Relaxed structures from a DFT study of N on O's site next to interstitial H in Al2O3 (R-3c)

They can include metastable forms, forms that only their symmetry keeps from distorting, and reference structures, such as a clean host or a free molecule. Many lattices were held, and may come from another functional. Learned potentials proposed many of the starting structures, and made any amorphous part.

A supercell with the defect (76 Al, 1 H, 1 N and 113 O atoms, charge -1, net moment 1 μB), relaxed in HSE06:
191
Lattice="4.7596 10.9917 -4.3321 7.1393 -9.6178 -4.3321 -11.8989 -1.374 -4.3321" pbc="T T T"
Al 0.004 -0.006 -11.069
Al -0.01 -2.757 -10.586
Al -2.381 1.374 -10.588
Al 2.382 1.371 -10.59
O -0.867 -4.153 -9.755
O -0.697 -1.244 -9.752
O 6.213 -0.003 -9.751
O -0.726 1.268 -9.751
O -3.113 -5.444 -9.742
N -3.093 -2.883 -9.748
O 1.657 -2.861 -9.747
O 4.029 -1.261 -9.749
O -3.311 0.028 -9.744
O 1.469 0.006 -9.745
O 4.033 1.264 -9.748
O 1.653 2.849 -9.746
O -3.112 2.864 -9.748
O -0.93 4.118 -9.745
O -3.113 5.385 -9.745
Al -2.391 -1.404 -8.957
Al -4.753 -5.494 -8.914
Al 0.005 -5.504 -8.91
Al 2.381 -1.372 -8.905
Al 7.139 -1.381 -8.886
Al -4.765 2.75 -8.904
Al 0 2.746 -8.906
Al 4.759 2.748 -8.904
Al -2.381 6.87 -8.905
Al -2.396 -4.073 -8.467
Al -4.761 -8.246 -8.425
Al 2.382 -4.121 -8.423
Al -4.754 -0.003 -8.424
Al -0.007 -0.005 -8.425
Al 4.766 -0.001 -8.42
Al 9.517 -0.008 -8.415
Al -2.382 4.122 -8.426
Al 2.376 4.118 -8.422
Al -4.758 8.244 -8.423
O -3.836 -9.622 -7.583
O -6.414 -8.36 -7.582
O -1.651 -8.361 -7.583
O -4.039 -6.771 -7.573
O 0.739 -6.766 -7.581
O -6.237 -5.511 -7.58
O -1.44 -5.526 -7.607
O 3.304 -5.499 -7.582
O -4.089 -4.256 -7.574
O 0.743 -4.238 -7.568
O 5.484 -4.24 -7.586
O 7.851 -2.653 -7.626
O -6.417 -2.633 -7.582
O -1.596 -2.592 -7.566
O 3.115 -2.634 -7.582
O 0.938 -1.366 -7.577
O 5.679 -1.37 -7.579
O 10.471 -1.376 -7.613
O -6.413 -0.108 -7.58
O -1.65 -0.093 -7.584
O 3.115 -0.107 -7.579
O 7.855 -0.094 -7.613
O -4.035 1.494 -7.579
O 0.728 1.485 -7.581
O 5.486 1.493 -7.583
O 10.248 1.485 -7.58
O 3.301 2.749 -7.581
O -6.219 2.752 -7.579
O -1.459 2.751 -7.582
O 8.06 2.751 -7.584
O -4.029 4.012 -7.581
O 0.725 4.003 -7.577
O 5.485 4.014 -7.583
O -6.396 5.607 -7.59
O -1.652 5.607 -7.585
O 3.107 5.607 -7.582
O -3.834 6.87 -7.582
O 0.922 6.872 -7.583
O -6.399 8.135 -7.584
O -1.654 8.133 -7.581
O -4.027 9.729 -7.582
O -3.843 -1.353 -7.548
Al -7.147 -6.875 -6.74
Al -2.383 -6.874 -6.746
Al 2.386 -6.873 -6.739
Al -4.763 -2.74 -6.745
Al 0.023 -2.741 -6.73
Al 4.77 -2.744 -6.74
Al 9.485 -2.707 -6.71
Al -7.138 1.375 -6.739
Al -2.38 1.377 -6.742
Al 2.379 1.376 -6.739
Al 7.14 1.369 -6.738
Al -4.76 5.496 -6.737
Al -0.001 5.498 -6.742
Al 4.758 5.499 -6.735
Al -2.377 9.619 -6.735
H -2.373 -4.118 -6.503
Al 2.381 -9.622 -6.255
Al -4.776 -5.5 -6.263
Al 0.008 -5.501 -6.264
Al 4.759 -5.495 -6.258
Al -7.141 -1.371 -6.26
Al -2.369 -1.36 -6.278
Al 2.39 -1.368 -6.258
Al -4.757 2.747 -6.258
Al 0.001 2.749 -6.259
Al -9.516 2.75 -6.259
Al 4.761 2.75 -6.256
Al -2.38 6.872 -6.259
Al 2.378 6.871 -6.258
Al 7.138 6.87 -6.256
Al 7.177 -1.378 -6.211
O 4.035 -9.726 -5.421
O 1.652 -8.134 -5.414
O 6.41 -8.134 -5.414
O -0.924 -6.871 -5.417
O 3.839 -6.872 -5.416
O -3.137 -5.646 -5.383
O 1.655 -5.614 -5.413
O 6.407 -5.614 -5.416
O -5.494 -4.007 -5.41
O -0.676 -4.018 -5.375
O 4.019 -4.016 -5.418
O 6.186 -2.768 -5.421
O -8.063 -2.748 -5.416
O -3.32 -2.703 -5.382
O 1.471 -2.739 -5.411
O -10.245 -1.486 -5.416
O -5.502 -1.481 -5.408
O -0.72 -1.481 -5.403
O 4.029 -1.482 -5.412
O -7.869 0.109 -5.414
O -3.102 0.122 -5.41
O 1.654 0.116 -5.414
O 6.393 0.134 -5.418
O -10.442 1.363 -5.42
O -5.677 1.371 -5.415
O -0.918 1.379 -5.413
O 3.833 1.378 -5.415
O -7.857 2.62 -5.421
O -3.105 2.639 -5.416
O 1.652 2.637 -5.417
O 6.404 2.647 -5.415
O -5.474 4.228 -5.411
O -0.732 4.232 -5.419
O 4.029 4.235 -5.415
O -3.3 5.497 -5.417
O 1.456 5.489 -5.43
O 6.216 5.496 -5.415
O -0.735 6.756 -5.428
O 4.033 6.757 -5.422
O 1.652 8.357 -5.421
O 6.412 8.358 -5.417
O 3.841 9.622 -5.422
Al 4.758 -8.248 -4.571
Al -2.379 -4.119 -4.576
Al 2.379 -4.123 -4.572
Al -9.52 -0.001 -4.573
Al -4.755 -0.001 -4.574
Al 0.002 0.003 -4.571
Al 4.76 0.004 -4.575
Al -2.38 4.122 -4.572
Al 2.378 4.13 -4.569
Al 4.759 8.246 -4.571
Al 2.378 -6.871 -4.092
Al 4.762 -2.753 -4.096
Al -4.764 -2.742 -4.09
Al 0.007 -2.743 -4.084
Al -7.137 1.372 -4.094
Al -2.378 1.373 -4.094
Al 2.38 1.378 -4.093
Al -0.002 5.492 -4.1
Al 4.749 5.503 -4.083
O 3.11 2.86 -3.25
O 0.918 4.111 -3.262
O 3.104 -5.387 -3.248
O 0.93 -4.118 -3.241
O -1.649 -2.86 -3.247
O 3.11 -2.86 -3.248
O -4.035 -1.256 -3.242
O 0.734 -1.259 -3.246
O -6.216 0.002 -3.248
O -1.454 0.001 -3.249
O 3.3 0.003 -3.249
O -4.028 1.262 -3.249
O 0.729 1.262 -3.25
O -1.651 2.857 -3.249
O 3.098 5.391 -3.25
Al -2.379 -1.374 -2.402
Al 2.383 -1.374 -2.406
Al 0.001 2.749 -2.406
Al 0.001 0.001 -1.925
